Relaxed structures: R-3m Sb(0001) on Pm-3m ScRh3(100)

7 cells of Sb(0001) on 8 of ScRh3(100), with [10-10] along [010]; the film is strained by +3.8% and +2.7% in the plane and −4.4% along its normal. The learned potential PET-MAD placed the film on the substrate, for up to three pairs of terminations. DFT then relaxed up to 6 Å on each side of the interface, with the rest of the substrate held and the rest of the film rigid, and the same atoms of each slab alone.

The interface (Rh72Sb56Sc24), relaxed in r2SCAN+rVV10:
152
Lattice="-7.7817 0 0 -3.8909 -15.5634 0 0 0 38.4" pbc="T T F"
Rh -9.726 -13.618 7.117
Rh -5.835 -13.618 7.117
Sc -7.779 -11.672 7.09
Sc -3.888 -11.672 7.09
Rh -9.726 -9.727 7.117
Rh -5.835 -9.727 7.117
Sc -7.779 -7.781 7.09
Sc -3.888 -7.781 7.09
Rh -5.835 -5.836 7.117
Rh -1.944 -5.836 7.117
Sc -7.779 -3.89 7.09
Sc -3.888 -3.89 7.09
Rh -5.835 -1.945 7.117
Rh -1.944 -1.945 7.117
Sc -7.779 0.001 7.09
Sc -3.888 0.001 7.09
Rh -7.782 -13.617 9
Rh -3.891 -13.617 9
Rh -9.727 -11.673 9
Rh -5.836 -11.673 9
Rh -7.782 -9.726 9
Rh -3.891 -9.726 9
Rh -5.836 -7.782 9
Rh -1.945 -7.782 9
Rh -7.782 -5.835 9
Rh -3.891 -5.835 9
Rh -5.836 -3.891 9
Rh -1.945 -3.891 9
Rh -7.782 -1.945 9
Rh -3.891 -1.945 9
Rh -5.836 0 9
Rh -1.945 0 9
Sc -7.783 -15.561 10.945
Sc -3.893 -15.561 10.945
Rh -9.728 -13.616 10.928
Rh -5.837 -13.616 10.928
Sc -7.783 -11.67 10.945
Sc -3.893 -11.67 10.945
Rh -9.728 -9.726 10.928
Rh -5.837 -9.726 10.928
Sc -7.783 -7.779 10.945
Sc -3.893 -7.779 10.945
Rh -5.837 -5.835 10.928
Rh -1.946 -5.835 10.928
Sc -7.783 -3.888 10.945
Sc -3.893 -3.888 10.945
Rh -5.837 -1.944 10.928
Rh -1.946 -1.944 10.928
Rh -9.735 -15.552 12.861
Rh -5.827 -15.55 12.882
Rh -7.778 -13.589 12.883
Rh -3.901 -13.588 12.889
Rh -9.731 -11.674 12.883
Rh -5.84 -11.668 12.885
Rh -7.791 -9.753 12.89
Rh -3.887 -9.754 12.882
Rh -9.718 -7.793 12.882
Rh -5.847 -7.791 12.863
Rh -7.778 -5.814 12.87
Rh -3.882 -5.827 12.867
Rh -5.859 -3.891 12.858
Rh -1.915 -3.889 12.851
Rh -7.776 -1.963 12.869
Rh -3.884 -1.954 12.869
Sc -7.797 -15.547 14.749
Sc -3.908 -7.796 14.742
Sc -11.655 -15.54 14.783
Rh -9.731 -13.575 14.824
Rh -5.841 -9.769 14.826
Sc -7.764 -7.803 14.786
Rh -5.849 -5.806 14.782
Rh -1.903 -5.791 14.767
Sc -3.873 -3.89 14.772
Rh -5.85 -1.975 14.78
Rh -1.902 -1.992 14.768
Rh -5.846 -13.569 14.852
Sc -7.794 -11.676 14.878
Sc -3.901 -11.667 14.876
Rh -9.739 -9.77 14.854
Sc -7.767 -3.893 14.988
Rh -5.829 -7.734 16.631
Rh -1.964 -7.716 16.567
Rh -3.876 -5.853 16.618
Rh -3.877 -1.928 16.621
Rh -1.962 -0.061 16.565
Rh -5.83 -0.049 16.627
Rh -7.874 -13.643 16.849
Rh -3.864 -13.64 16.836
Rh -7.758 -9.706 16.835
Rh -3.98 -9.698 16.84
Rh -5.688 -3.891 16.836
Rh -9.752 -11.659 16.926
Rh -5.861 -11.68 16.928
Rh -7.774 -5.923 16.917
Rh -2.013 -3.89 16.884
Rh -7.775 -1.86 16.911
Sb -7.664 -3.889 18.432
Sb -5.881 -14.001 18.46
Sb -9.775 -9.335 18.468
Sb -5.543 -6.009 18.601
Sb -2.138 -6.014 18.589
Sb -5.546 -1.767 18.602
Sb -2.135 -1.758 18.584
Sb -9.822 -14.149 18.721
Sb -7.823 -11.693 18.736
Sb -3.924 -11.649 18.731
Sb -5.935 -9.196 18.724
Sb -4.628 -15.155 20.738
Sb -8.395 -8.195 20.691
Sb -1.132 -3.891 20.904
Sb -7.353 -14.992 22.462
Sb -3.663 -12.887 22.524
Sb -7.561 -10.463 22.524
Sb -3.503 -8.36 22.488
Sb -7.535 -6.02 22.537
Sb -7.525 -1.762 22.546
Sb -3.672 -3.894 22.563
Sb -10.093 -15.012 24.016
Sb -6.202 -12.789 24.016
Sb -10.093 -10.565 24.016
Sb -6.203 -8.342 24.016
Sb -2.312 -6.119 24.016
Sb -6.202 -3.895 24.016
Sb -2.312 -1.672 24.016
Sb -4.907 -15.006 26.169
Sb -8.797 -12.783 26.169
Sb -4.907 -10.56 26.169
Sb -8.797 -8.336 26.169
Sb -4.907 -6.113 26.169
Sb -1.016 -3.889 26.169
Sb -4.907 -1.666 26.169
Sb -7.494 -15.009 27.598
Sb -3.603 -12.785 27.598
Sb -7.494 -10.562 27.598
Sb -3.603 -8.339 27.598
Sb -7.494 -6.115 27.598
Sb -3.603 -3.892 27.598
Sb -7.494 -1.669 27.598
Sb -10.076 -14.999 29.857
Sb -6.185 -12.776 29.857
Sb -10.076 -10.552 29.857
Sb -6.185 -8.329 29.857
Sb -2.294 -6.106 29.857
Sb -6.185 -3.882 29.857
Sb -2.294 -1.659 29.857
Sb -4.884 -15.002 31.292
Sb -8.775 -12.779 31.292
Sb -4.884 -10.556 31.292
Sb -8.775 -8.332 31.292
Sb -4.884 -6.109 31.292
Sb -0.993 -3.886 31.292
Sb -4.884 -1.662 31.292

The strained slab of R-3m Sb(0001) alone (Sb56), relaxed in r2SCAN+rVV10:
56
Lattice="-7.7817 0 0 -3.8909 -15.5634 0 0 0 25.6" pbc="T T F"
Sb -10.05 -15.003 6.578
Sb -6.159 -12.78 6.578
Sb -10.05 -10.556 6.578
Sb -6.159 -8.333 6.578
Sb -2.268 -6.11 6.578
Sb -6.159 -3.886 6.578
Sb -2.268 -1.663 6.578
Sb -4.869 -15.002 8.051
Sb -8.76 -12.779 8.051
Sb -4.869 -10.556 8.051
Sb -8.76 -8.332 8.051
Sb -4.869 -6.109 8.051
Sb -0.978 -3.886 8.051
Sb -4.869 -1.662 8.051
Sb -7.447 -15.008 10.277
Sb -3.557 -12.785 10.277
Sb -7.447 -10.562 10.277
Sb -3.557 -8.338 10.277
Sb -7.447 -6.115 10.277
Sb -3.557 -3.892 10.277
Sb -7.447 -1.668 10.277
Sb -10.047 -15.009 11.728
Sb -6.156 -12.786 11.728
Sb -10.047 -10.563 11.728
Sb -6.156 -8.339 11.728
Sb -2.265 -6.116 11.728
Sb -6.156 -3.893 11.728
Sb -2.265 -1.669 11.728
Sb -4.86 -15.004 13.882
Sb -8.751 -12.78 13.882
Sb -4.86 -10.557 13.882
Sb -8.751 -8.334 13.882
Sb -4.86 -6.11 13.882
Sb -8.751 -3.887 13.882
Sb -4.86 -1.663 13.882
Sb -7.447 -15.006 15.31
Sb -3.556 -12.783 15.31
Sb -7.447 -10.559 15.31
Sb -3.556 -8.336 15.31
Sb -7.447 -6.113 15.31
Sb -3.556 -3.889 15.31
Sb -7.447 -1.666 15.31
Sb -10.029 -14.996 17.569
Sb -6.138 -12.773 17.569
Sb -10.029 -10.55 17.569
Sb -6.138 -8.326 17.569
Sb -2.247 -6.103 17.569
Sb -6.138 -3.88 17.569
Sb -2.247 -1.656 17.569
Sb -4.838 -15 19.004
Sb -8.728 -12.777 19.004
Sb -4.838 -10.553 19.004
Sb -8.728 -8.33 19.004
Sb -4.838 -6.106 19.004
Sb -8.728 -3.883 19.004
Sb -4.838 -1.66 19.004

The interface (Rh72Sb56Sc24), relaxed in r2SCAN+rVV10:
152
Lattice="-7.7817 0 0 -3.8909 -15.5634 0 0 0 38.4" pbc="T T F"
Rh -7.78 -13.618 7.125
Rh -3.889 -13.618 7.125
Rh -9.725 -11.679 7.126
Rh -5.834 -11.679 7.126
Rh -7.78 -9.727 7.125
Rh -3.889 -9.727 7.125
Rh -9.725 -7.788 7.126
Rh -5.834 -7.788 7.126
Rh -7.78 -5.837 7.125
Rh -3.889 -5.837 7.125
Rh -5.834 -3.898 7.126
Rh -1.943 -3.898 7.126
Rh -7.78 -1.946 7.125
Rh -3.889 -1.946 7.125
Rh -5.834 -0.007 7.126
Rh -1.943 -0.007 7.126
Sc -11.67 -15.562 8.978
Sc -7.779 -15.562 8.978
Rh -9.726 -13.619 8.952
Rh -5.835 -13.619 8.952
Sc -7.779 -11.671 8.978
Sc -3.889 -11.671 8.978
Rh -9.726 -9.728 8.952
Rh -5.835 -9.728 8.952
Sc -7.779 -7.78 8.978
Sc -3.889 -7.78 8.978
Rh -5.835 -5.837 8.952
Rh -1.944 -5.837 8.952
Sc -7.779 -3.889 8.978
Sc -3.889 -3.889 8.978
Rh -5.835 -1.946 8.952
Rh -1.944 -1.946 8.952
Rh -7.78 -13.619 10.899
Rh -3.889 -13.619 10.899
Rh -9.727 -11.677 10.899
Rh -5.836 -11.677 10.899
Rh -7.78 -9.728 10.899
Rh -3.889 -9.728 10.899
Rh -9.727 -7.786 10.899
Rh -5.836 -7.786 10.899
Rh -7.78 -5.837 10.899
Rh -3.889 -5.837 10.899
Rh -5.836 -3.895 10.899
Rh -1.945 -3.895 10.899
Rh -7.78 -1.946 10.899
Rh -3.889 -1.946 10.899
Rh -5.836 -0.004 10.899
Rh -1.945 -0.004 10.899
Rh -9.723 -13.619 12.815
Rh -5.839 -13.617 12.836
Sc -7.758 -11.667 12.842
Sc -3.915 -11.671 12.846
Rh -9.728 -9.723 12.818
Rh -5.841 -9.73 12.845
Sc -7.763 -7.789 12.824
Sc -3.905 -7.786 12.831
Rh -5.832 -5.837 12.812
Rh -1.936 -5.838 12.813
Sc -7.794 -3.887 12.829
Sc -3.871 -3.889 12.823
Rh -5.835 -1.947 12.82
Rh -1.948 -1.948 12.845
Sc -3.865 -0.004 12.842
Sc -0.025 -0.001 12.842
Rh -9.728 -11.66 14.727
Rh -9.713 -7.765 14.734
Rh -5.819 -3.903 14.728
Rh -5.837 -0.003 14.726
Rh -7.761 -13.614 14.779
Rh -3.93 -13.618 14.793
Rh -7.731 -9.709 14.81
Rh -3.915 -9.715 14.799
Rh -5.84 -7.83 14.833
Rh -7.784 -5.841 14.759
Rh -3.892 -5.83 14.758
Rh -1.939 -3.837 14.835
Rh -7.805 -1.955 14.799
Rh -3.836 -1.958 14.806
Rh -1.951 0.001 14.85
Rh -5.845 -11.672 14.857
Rh -1.943 -5.867 16.546
Rh -5.837 -5.801 16.543
Rh -9.743 -13.614 16.602
Rh -9.719 -9.665 16.571
Rh -5.819 -1.995 16.563
Sc -3.775 -11.657 16.654
Sc -7.93 -11.642 16.68
Sc -3.905 -7.754 16.732
Sc -7.785 -3.905 16.738
Sc -7.665 -0.013 16.657
Sc -4.027 -0.017 16.675
Rh -5.87 -13.62 16.78
Sc -7.738 -7.808 16.783
Sc -3.855 -3.87 16.765
Rh -5.778 -9.793 16.918
Rh -1.883 -1.874 16.924
Sb -5.861 -15.342 18.803
Sb -5.87 -11.893 18.788
Sb -9.665 -9.373 19.045
Sb -5.872 -6.327 18.966
Sb -1.991 -5.3 18.962
Sb -5.741 -2.252 19.04
Sb -9.666 -13.594 19.081
Sb -4.925 -9.074 19.365
Sb -0.986 -2.573 19.382
Sb -8.25 -11.479 20.54
Sb -8.281 -7.176 20.531
Sb -4.39 -4.444 20.549
Sb -4.348 -0.128 20.548
Sb -4.281 -13.578 20.741
Sb -6.955 -13.582 22.586
Sb -3.071 -11.403 22.557
Sb -6.958 -9.165 22.577
Sb -3.04 -6.889 22.578
Sb -6.934 -4.715 22.575
Sb -3.065 -2.438 22.568
Sb -6.966 -0.206 22.576
Sb -9.538 -13.583 24.05
Sb -5.647 -11.36 24.05
Sb -9.538 -9.136 24.05
Sb -5.647 -6.913 24.05
Sb -1.756 -4.69 24.05
Sb -5.647 -2.466 24.05
Sb -1.756 -0.243 24.05
Sb -4.351 -13.577 26.203
Sb -8.242 -11.354 26.203
Sb -4.351 -9.131 26.203
Sb -8.242 -6.907 26.203
Sb -4.351 -4.684 26.203
Sb -8.242 -2.461 26.203
Sb -4.351 -0.237 26.203
Sb -6.939 -13.58 27.632
Sb -3.048 -11.357 27.632
Sb -6.939 -9.133 27.632
Sb -3.048 -6.91 27.632
Sb -6.939 -4.687 27.632
Sb -3.048 -2.463 27.632
Sb -6.939 -0.24 27.632
Sb -9.52 -13.57 29.89
Sb -5.63 -11.347 29.89
Sb -9.52 -9.123 29.89
Sb -5.63 -6.9 29.89
Sb -1.739 -4.677 29.89
Sb -5.63 -2.454 29.89
Sb -1.739 -0.23 29.89
Sb -4.329 -13.574 31.326
Sb -8.22 -11.35 31.326
Sb -4.329 -9.127 31.326
Sb -8.22 -6.904 31.326
Sb -4.329 -4.68 31.326
Sb -8.22 -2.457 31.326
Sb -4.329 -0.234 31.326
